Relaxed structures: amorphous Al66Zr34 oxide

A learned potential made each cell by melting and quenching, and DFT then relaxed it at 0 K.

A cell of the glass, with its volume free (26 Al, 65 O and 13 Zr atoms), relaxed in r2SCAN+rVV10:
104
Lattice="10.575 0 0 0 10.575 0 0 0 10.575" pbc="T T T"
Al 1.843 0.504 0.117
O 8.207 6.306 0.119
O 4.625 8.707 0.103
O 2.898 6.951 0.245
Al 1.563 5.787 0.253
Zr 7.823 0.71 0.377
O 0.06 0.574 0.639
O 9.327 8.507 0.62
Al 2.744 8.71 0.668
O 5.994 0.867 0.804
O 5.097 5.866 0.829
Al 0.008 2.411 0.91
Al 5.705 4.167 0.907
O 1.869 2.212 1.049
O 4.254 3.222 1.071
Al 4.876 10.153 1.097
O 3.174 10.486 1.17
O 8.779 2.282 1.319
O 0.155 6.074 1.251
Al 9.097 6.866 1.622
O 1.208 8.815 1.605
Al 10.261 9.702 1.647
Al 3.743 6.3 1.937
O 2.363 5.134 1.993
O 8.283 10.168 2.194
O 6.778 4.074 2.275
O 0.111 3.516 2.355
O 7.365 7.372 2.453
O 3.369 7.967 2.493
O 5.414 9.545 2.726
Zr 2.74 3.068 2.828
O 8.866 5.441 2.861
Al 7.072 9.017 2.864
Zr 8.686 3.366 3.069
O 10.244 7.572 3.246
Al 1.439 8.192 3.24
Zr 0.46 5.501 3.258
O 10.542 10.494 3.281
Zr 6.736 5.713 3.535
O 4.649 5.818 3.458
O 4.241 2.218 3.657
Al 4.04 9.061 3.828
Al 8.939 10.497 3.997
O 1.551 1.973 4.177
O 1.855 6.755 4.24
O 2.287 9.466 4.164
O 8.3 1.557 4.267
O 2.38 4.403 4.475
O 7.703 9.257 4.471
O 7.469 4.155 4.686
O 10.092 4.166 4.775
Al 3.426 6.024 4.791
Zr 1.099 0.229 5.106
Al 4.384 1.54 5.231
O 4.415 10.333 5.177
O 4.138 7.805 5.276
O 7.226 6.6 5.483
O 9.888 9.868 5.557
Al 7.379 1.698 5.75
Zr 1.141 3.361 5.779
Zr 8.768 8.244 5.926
O 5.754 2.276 6.05
O 9.93 6.527 6.114
O 4.352 5.43 6.199
Zr 8.496 4.865 6.289
O 0.254 1.666 6.413
O 3.046 1.72 6.408
Al 3.699 9.201 6.384
O 7.495 0.397 6.89
O 8.146 2.863 6.877
O 2.03 9.583 6.905
Zr 5.702 6.913 7.091
O 10.264 4.113 7.422
O 2.108 4.253 7.383
O 7.448 8.398 7.4
O 5.002 8.891 7.536
O 6.661 4.869 7.604
Al 3.727 4.791 7.733
Al 10.321 6.492 7.856
Al 6.429 10.017 7.939
Al 3.715 1.633 8.025
Zr 9.664 1.93 8.125
O 10.166 8.241 8.12
Zr 6.406 2.748 8.19
O 5.292 0.892 8.339
O 8.657 6.077 8.265
Al 0.909 9.479 8.325
O 4.34 3.287 8.49
O 4.159 6.299 8.509
O 10.389 0.226 8.576
Al 0.926 4.238 8.774
O 0.728 5.977 9.158
O 6.361 7.01 9.188
O 7.923 1.851 9.256
Al 7.333 5.464 9.349
O 2.655 1.511 9.395
Zr 8.363 8.016 9.462
O 7.308 9.758 9.563
O 0.005 2.97 9.716
O 1.891 9.476 9.775
O 6.582 3.988 9.972
O 2.26 4.357 9.978
Al 4.709 7.038 10.052
Al 3.073 2.916 10.428

A cell of the glass, with its volume free (24 Al, 60 O and 12 Zr atoms), relaxed in r2SCAN+rVV10:
96
Lattice="10.3577 0 0 0 10.3577 0 0 0 10.3577" pbc="T T T"
O 8.756 2.532 0.072
O 7.684 8.912 0.17
O 2.349 6.596 0.588
O 6.294 3.264 0.811
Al 2.703 4.887 0.896
O 6.098 6.243 1.033
Al 9.197 8.094 1.051
O 6.385 0.851 1.248
Al 0.122 0.565 1.394
O 1.733 1.282 1.363
O 8.689 4.601 1.524
Zr 4.233 7.385 1.466
O 1.297 4.219 1.634
Al 6.914 9.574 1.704
O 0.011 6.799 1.812
O 2.628 9.128 2.003
Zr 7.764 2.222 2.118
O 3.961 5.258 2.079
O 10.106 9.35 2.081
O 9.803 1.831 2.419
O 7.929 8.034 2.436
Al 10.141 5.141 2.452
O 5.463 8.872 2.549
Zr 7.213 5.564 2.783
O 7.871 0.223 2.934
Zr 1.327 2.63 2.996
Zr 1.285 7.884 3.125
O 3.386 7.391 3.39
O 6.959 3.615 3.496
Al 8.819 9.237 3.608
Zr 3.638 9.862 3.623
O 0.221 4.057 3.788
O 8.873 5.83 3.762
O 5.796 6.432 3.977
O 1.93 0.969 4.129
O 4.494 1.228 4.05
O 2.827 3.625 4.116
Zr 3.673 5.502 4.141
Al 6.141 8.167 4.159
O 10.152 8.413 4.444
O 1.525 6.27 4.487
O 7.641 8.659 4.94
O 2.168 9.037 4.954
O 4.928 9.012 5.069
O 8.819 3.078 5.204
Al 7.01 3.522 5.381
O 9.597 0.254 5.454
Zr 3.468 2.199 5.471
O 5.19 3.936 5.53
Zr 9.822 4.903 5.511
Al 1.063 0.039 5.6
O 3.539 6.066 6.127
Al 8.841 1.667 6.185
O 7.713 5.011 6.264
O 7.069 1.901 6.361
Zr 1.881 7.358 6.379
Zr 9.1 8.474 6.395
O 1.711 1.451 6.486
O 10.159 6.769 6.553
Al 4.725 9.544 6.699
O 4.464 0.951 6.844
O 0.69 4.102 6.773
Al 4.456 4.798 6.918
O 0.721 9.164 7.072
O 3.34 3.487 7.277
O 3.459 8.58 7.304
Al 6.057 1.276 7.644
Al 1.005 2.625 7.613
Al 7.288 5.841 7.733
O 6.135 9.701 7.681
O 9.642 1.991 7.767
O 7.701 7.541 7.798
O 5.539 5.568 8.053
O 8.902 9.768 8.127
O 1.929 7.031 8.455
O 5.478 2.775 8.662
Al 7.369 9.067 8.771
Al 3.635 2.794 8.889
Al 0.263 9.412 8.881
Al 3.078 8.321 8.977
O 7.096 0.986 9.127
O 1.913 2.22 9.08
Al 8.852 1.268 9.188
O 7.702 4.953 9.223
O 2.002 9.665 9.442
O 0.128 5.035 9.684
Al 0.897 6.553 9.819
O 10.161 7.962 9.868
O 4.08 1.349 10.044
O 3.698 4.249 9.956
Zr 5.758 4.791 10.031
O 4.427 8.186 10.043
O 10.105 0.352 10.058
Al 2.402 0.872 10.157
Al 5.82 1.761 10.234
Al 9.04 4.253 10.157

A cell of the glass, with its volume free (24 Al, 62 O and 13 Zr atoms), relaxed in r2SCAN+rVV10:
99
Lattice="10.3787 0 0 0 10.3787 0 0 0 10.3787" pbc="T T T"
Zr 7.365 0.341 0.371
O 4.095 2.346 0.399
O 1.112 3.022 0.36
O 5.983 4.351 0.436
O 2.052 0.733 0.548
Al 1.474 4.869 0.532
Zr 9.931 7.155 0.561
O 5.235 0.104 0.694
O 1.693 6.697 0.687
O 8.484 3.933 0.875
O 9.548 1.061 1.301
O 6.866 2.012 1.345
Al 4.745 8.873 1.321
O 0.137 9.044 1.299
Al 2.511 2.306 1.434
O 5.781 7.479 1.439
O 2.956 4.273 1.682
Zr 4.841 5.516 1.666
O 7.915 9.398 1.676
Al 5.166 1.758 1.891
Zr 9.925 3.027 1.956
O 0.439 4.827 2.04
Al 7.067 3.692 2.096
O 8.929 6.984 2.247
Al 9.507 10.025 2.441
Al 7.213 7.13 2.481
O 6.732 5.415 2.555
O 3.498 1.385 2.753
O 3.999 9.078 2.883
O 1.343 2.481 2.992
O 5.448 3.307 2.983
O 5.932 0.542 3.219
O 3.851 6.267 3.333
O 8.393 3.09 3.368
Zr 2.075 4.682 3.528
O 0.603 10.284 3.667
Al 4.329 0.241 3.897
O 1.357 6.545 3.949
O 8.653 0.096 4.067
Al 1.91 1.104 4.074
O 6.436 7.508 4.088
Zr 2.677 8.167 4.236
Al 5.008 6.571 4.658
Zr 7.057 1.021 4.764
O 3.367 3.954 4.753
O 0.247 4.255 4.832
O 2.918 10.16 4.823
Al 5.086 3.493 4.859
O 8.978 8.146 4.899
Al 8.657 3.652 5.054
Zr 10.096 6.449 5.131
Al 10.019 9.633 5.065
O 4.781 1.579 5.212
O 8.332 5.381 5.296
O 6.908 2.997 5.432
Al 7.324 8.181 5.412
O 5.645 5.187 5.474
O 0.992 8.429 5.527
O 3.955 7.627 5.563
O 1.999 1.894 5.753
O 6.478 9.652 5.798
O 9.44 2.298 6.059
Al 0.697 3.024 6.066
Al 7.007 5.486 6.608
Al 3.698 1.782 6.741
O 9.842 10.033 6.775
O 7.249 7.252 6.896
O 4.85 3.225 7.124
O 0.083 6.492 7.067
O 7.326 1.14 7.156
Al 6.629 2.805 7.309
O 0.962 3.952 7.476
O 7.887 4.139 7.493
Al 6.174 10.125 7.489
Al 9.196 1.101 7.585
Zr 0.897 8.486 7.592
O 4.575 0.416 7.705
Al 1.069 5.534 8.256
O 2.168 7.008 8.342
O 2.966 2.129 8.438
O 6.092 5.65 8.36
O 0.198 1.696 8.575
O 1.892 9.878 8.646
Al 6.835 7.332 8.666
O 6.467 9.049 8.84
Al 1.429 2.921 8.902
O 6.412 2.841 9.058
O 8.672 0.389 9.244
Zr 4.551 3.917 9.243
O 10.122 8.47 9.241
O 2.402 4.519 9.304
Zr 7.687 4.61 9.54
Zr 3.56 0.37 9.603
O 0 5.379 9.709
O 7.995 6.66 9.829
Al 2.948 7.144 9.908
Zr 0.279 10.376 10.054
O 4.206 5.945 10.172
O 3.658 8.686 10.312

A cell of the glass, with its volume free (24 Al, 60 O and 12 Zr atoms), relaxed in r2SCAN+rVV10:
96
Lattice="10.2149 0 0 0 10.2149 0 0 0 10.2149" pbc="T T T"
O 9.904 0.791 0.123
Al 9.428 8.905 0.158
O 1.004 3.611 0.267
O 6.402 7.569 0.518
O 3.655 8.436 0.749
O 6.397 3.307 0.895
O 4.75 0.872 0.965
Zr 8.206 1.65 1.118
Al 4.758 2.667 1.123
O 3.373 3.796 1.103
O 1.083 8.7 1.257
Zr 6.863 5.407 1.453
O 1.3 6.065 1.618
O 8.499 9.427 1.664
Zr 1.22 0.564 1.785
O 8.953 5.346 1.815
Al 4.318 9.638 1.911
Zr 1.744 4.246 2.287
O 5.018 5.414 2.357
O 9.757 1.624 2.523
Al 1.85 7.529 2.453
Al 7.268 8.497 2.595
O 5.528 8.775 2.814
O 2.992 0.005 2.873
O 7.286 1.11 2.883
O 1.893 2.221 2.889
O 4.872 2.732 3.039
O 7.054 6.808 3.009
O 7.372 3.998 3.196
Al 5.18 6.992 3.33
O 3.389 7.342 3.404
Al 8.872 4.851 3.525
Al 8.848 0.271 3.576
Al 6.6 2.518 3.598
O 0.151 3.917 3.67
O 0.385 9.94 3.682
Al 4.498 4.456 3.888
O 2.75 4.907 3.957
Al 0.398 2.225 4.141
O 1.086 7.411 4.102
O 7.97 9.054 4.226
Zr 3.411 1.548 4.3
O 5.255 5.812 4.777
Al 2.484 6.502 4.873
O 9.207 1.466 4.958
Al 0.747 8.868 5.035
O 8.814 5.547 5.105
O 4.545 0.385 5.33
O 6.777 2.324 5.293
O 4.251 3.249 5.333
O 1.699 1.914 5.381
Al 7.633 8.523 5.921
O 5.875 8.248 6.048
O 2.032 9.555 6.036
O 3.565 7.165 6.231
Al 8.058 1.604 6.26
O 9.675 8.407 6.261
Al 5.51 2.764 6.418
O 1.395 6.19 6.406
Zr 9.596 6.077 6.733
Zr 4.077 9.188 6.697
Zr 5.464 6.115 6.787
O 7.834 10.121 6.836
Al 1.802 1.07 6.961
O 6.147 4.217 7.239
O 7.796 7.034 7.26
O 0.155 0.775 7.558
O 6.063 1.627 7.611
O 3.329 0.669 7.74
O 8.466 2.573 7.665
Al 2.554 6.55 7.766
Al 9.566 9.429 7.773
O 3.788 5.233 7.909
O 1.775 2.729 8.063
O 9.718 4.76 8.243
Al 6.826 0.144 8.413
O 5.626 7.143 8.485
O 3.108 8.103 8.559
Zr 10.128 2.437 8.862
O 5.213 9.674 8.866
Zr 6.884 3.275 8.976
O 0.487 8.793 9.005
O 8.137 9.133 8.984
O 1.686 5.843 9.206
Al 7.382 7.145 9.16
Zr 2.791 4.017 9.266
Al 4.037 0.876 9.388
O 4.481 2.664 9.415
O 7.225 5.312 9.597
O 7.181 1.236 9.725
Al 4.895 8.073 9.742
Al 2.086 8.865 9.848
O 9.034 7.15 10.048
O 2.403 0.424 10.192
O 8.756 3.282 10.195
Zr 9.997 5.395 10.202

A cell of the glass, with its volume free (24 Al, 60 O and 12 Zr atoms), relaxed in r2SCAN+rVV10:
96
Lattice="10.434 0 0 0 10.434 0 0 0 10.434" pbc="T T T"
O 2.596 3.92 0.133
O 6.123 0.159 0.344
O 7.616 2.575 0.534
O 4.89 3.293 0.838
O 9.122 6.884 0.804
Al 5.897 8.927 0.777
Al 8.051 5.472 0.872
Al 5.012 5.079 1.022
O 2.313 9.209 1.292
Al 1.905 0.467 1.549
Zr 6.15 1.839 1.514
O 1.227 6.127 1.554
O 6.501 5.77 1.687
O 7.188 8.434 1.834
Al 3.255 3.274 1.909
O 4.789 8.013 1.857
O 3.236 1.447 2.024
O 9.054 4.887 2.17
O 3.738 5.114 2.273
Al 10.106 6.508 2.329
Al 3.231 8.403 2.517
O 0.671 0.709 2.772
O 1.7 3.632 2.788
Al 6.106 7.171 2.788
O 9.831 8.318 2.988
O 7.287 2.649 3.12
Al 2.002 5.488 3.194
Al 8.122 8.778 3.226
Al 8.598 3.755 3.437
O 5.85 0.617 3.454
O 4.362 3.002 3.517
O 2.524 7.266 3.622
Al 0.886 2.364 3.684
Al 10.314 9.903 3.738
O 3.383 9.612 3.792
O 0.31 5.887 3.892
O 8.558 10.359 3.877
O 5.354 6.176 4.041
O 9.708 2.651 4.136
Al 7.36 1.225 4.17
Al 4.5 4.629 4.207
O 7.14 7.737 4.199
Zr 3.923 1.12 4.31
O 8.221 4.92 4.739
O 2.873 4.988 4.833
O 1.917 1.683 4.933
Al 9.772 5.607 5.302
O 0.606 9.636 5.326
Zr 2.674 8.348 5.413
Zr 6.808 6.153 5.536
O 5.68 4.317 5.559
O 7.347 1.845 5.823
O 8.948 6.987 6.042
O 4.707 1.668 6.141
O 0.286 4.488 6.213
O 3.036 10.282 6.225
Al 1.344 0.616 6.311
Al 5.966 2.842 6.445
O 4.013 7.343 6.429
O 1.261 7.227 6.474
Zr 2.105 5.271 6.677
Al 8.656 1.659 6.981
O 0.046 1.716 7.077
Zr 9.97 8.356 7.121
O 8.856 10.118 7.134
O 5.954 10.039 7.396
Al 4.317 0.269 7.451
O 6.329 6.259 7.515
O 2.104 3.332 7.636
O 8.644 3.429 7.608
Al 0.111 3.579 7.808
O 1.034 9.962 7.927
O 5.758 3.443 8.12
O 3.295 5.466 8.287
O 3.747 9.17 8.416
Zr 4.583 7.243 8.458
O 8.529 7.989 8.54
O 0.567 5.194 8.609
O 8.091 1.325 8.72
Al 6.465 4.971 8.691
Zr 7.31 9.773 8.71
O 3.835 1.365 8.752
Zr 3.667 3.273 8.922
Zr 10.233 0.774 9.151
Al 8.364 3.024 9.424
O 0.614 7.807 9.386
O 10.165 2.757 9.503
O 6.057 8.24 9.619
Zr 2.178 9.131 9.59
O 7.869 4.781 9.715
O 5.215 5.541 9.797
Zr 1.756 5.756 10.039
O 3.121 7.312 9.992
Al 9.435 8.079 10.046
O 9.193 9.812 10.221
O 1.419 0.586 10.316
